Relaxed structures: GaSb/Al0.125Ga0.875As0.125Sb0.875 on InAs(001)

Each layer is strained to the substrate's lattice, and an alloy is one quasirandom cell.

Bulk Al0.125Ga0.875As0.125Sb0.875, strained in its (001) plane (2 Al, 2 As, 14 Ga and 14 Sb atoms), relaxed in r2SCAN+rVV10:
32
Lattice="8.6069 0 0 0 8.6069 0 0 0 12.0693" pbc="T T T"
Ga 4.294 4.407 0.681
Ga 0.003 4.307 0.752
Ga 4.215 8.515 0.755
Al 0.12 8.595 0.851
Sb 2.165 4.322 2.24
Sb 6.437 4.321 2.237
As 2.183 8.585 2.244
Sb 6.439 8.586 2.237
Ga 2.172 2.057 3.671
Ga 6.436 2.146 3.745
Ga 2.156 6.547 3.692
Ga 6.452 6.457 3.776
Sb 0.014 2.133 5.251
Sb 4.288 2.136 5.256
Sb 0.02 6.472 5.251
Sb 4.283 6.469 5.254
Ga 0.015 4.32 6.783
Ga 4.284 4.305 6.763
Ga 0.001 8.589 6.809
Ga 4.3 8.604 6.786
Sb 2.168 4.321 8.32
Sb 6.435 4.331 8.312
Sb 2.168 8.59 8.325
Sb 6.436 8.586 8.317
Al 6.45 2.143 9.831
Ga 2.155 2.156 9.806
Ga 2.245 6.452 9.886
Ga 6.354 6.473 9.905
Sb 0.024 2.132 11.347
Sb 0.013 6.466 11.334
As 4.282 6.473 11.342
Sb 4.277 2.142 11.351

A superlattice of the two layers (3 Al, 3 As, 45 Ga and 45 Sb atoms), relaxed in r2SCAN:
96
Lattice="8.6069 0 0 0 8.6069 0 0 0 36.4959" pbc="T T T"
Ga 0.025 4.29 0.733
Ga 0 0.011 0.77
Ga 4.302 0 0.796
Ga 4.278 4.3 0.755
Sb 2.144 0.004 2.312
Sb 6.461 0.004 2.308
Sb 2.146 4.297 2.306
Sb 6.46 4.297 2.26
Ga 2.148 2.151 3.842
Ga 6.456 2.161 3.826
Ga 6.459 6.444 3.817
Ga 2.145 6.453 3.832
Sb 4.306 2.155 5.364
Sb 8.602 2.155 5.368
Sb 4.305 6.451 5.355
Sb 8.602 6.451 5.364
Ga 4.303 4.305 6.896
Ga 8.605 4.304 6.9
Ga 4.305 8.605 6.892
Ga 8.604 8.605 6.896
Sb 2.152 4.304 8.43
Sb 6.453 4.304 8.43
Sb 2.152 8.606 8.43
Sb 6.453 8.605 8.43
Ga 2.151 2.154 9.965
Ga 6.453 2.152 9.96
Ga 2.151 6.452 9.967
Ga 6.454 6.454 9.962
Sb 4.306 2.154 11.497
Sb 8.602 2.155 11.495
Sb 4.306 6.452 11.498
Sb 8.602 6.452 11.498
Ga -0.001 0.001 13.023
Ga 4.313 4.304 13.037
Ga 8.597 4.302 13.038
Ga 4.303 8.606 13.025
Sb 2.151 0.003 14.549
Sb 2.154 4.301 14.55
Sb 6.455 0.002 14.554
Sb 6.454 4.303 14.599
Ga 6.45 2.127 16.118
Ga 2.154 2.154 16.08
Ga 2.145 6.454 16.071
Ga 6.463 6.481 16.113
Sb 0.019 2.131 17.624
Sb 4.282 2.133 17.636
Sb 0.022 6.475 17.631
Sb 4.282 6.478 17.624
Ga 0.003 4.3 19.113
Ga 4.299 4.307 19.123
Al 0.119 0.003 19.22
Ga 4.208 -0.001 19.207
Sb 6.455 0.003 20.645
Sb 2.147 4.299 20.641
Sb 6.459 4.3 20.643
As 2.159 0.005 20.657
Ga 2.148 2.061 22.102
Ga 2.153 6.547 22.079
Ga 6.461 2.147 22.176
Ga 6.455 6.458 22.161
Sb 0.019 6.472 23.649
Sb 4.285 6.471 23.644
Sb 0.015 2.135 23.697
Sb 4.289 2.137 23.657
Ga 0.016 4.331 25.201
Ga 4.286 4.309 25.162
Ga 0.002 8.58 25.224
Ga 4.301 8.603 25.189
Sb 2.173 4.325 26.727
Sb 6.432 4.336 26.722
Sb 2.171 8.588 26.734
Sb 6.435 8.584 26.726
Al 6.451 2.145 28.236
Ga 2.159 2.157 28.213
Ga 2.248 6.453 28.295
Ga 6.354 6.474 28.316
Sb 0.014 6.465 29.743
As 4.284 6.473 29.748
Sb 0.025 2.132 29.754
Sb 4.28 2.145 29.758
Ga 0.004 4.307 31.231
Ga 4.296 4.412 31.158
Ga 4.217 8.513 31.227
Al 0.12 8.593 31.326
Sb 2.17 4.326 32.716
Sb 6.435 4.323 32.716
As 2.187 8.578 32.714
Sb 6.437 8.582 32.712
Ga 2.182 2.053 34.129
Ga 6.424 2.142 34.214
Ga 2.159 6.549 34.177
Ga 6.452 6.458 34.259
Sb 0.019 2.13 35.683
Sb 4.282 2.13 35.74
Sb 0.021 6.474 35.738
Sb 4.285 6.472 35.75
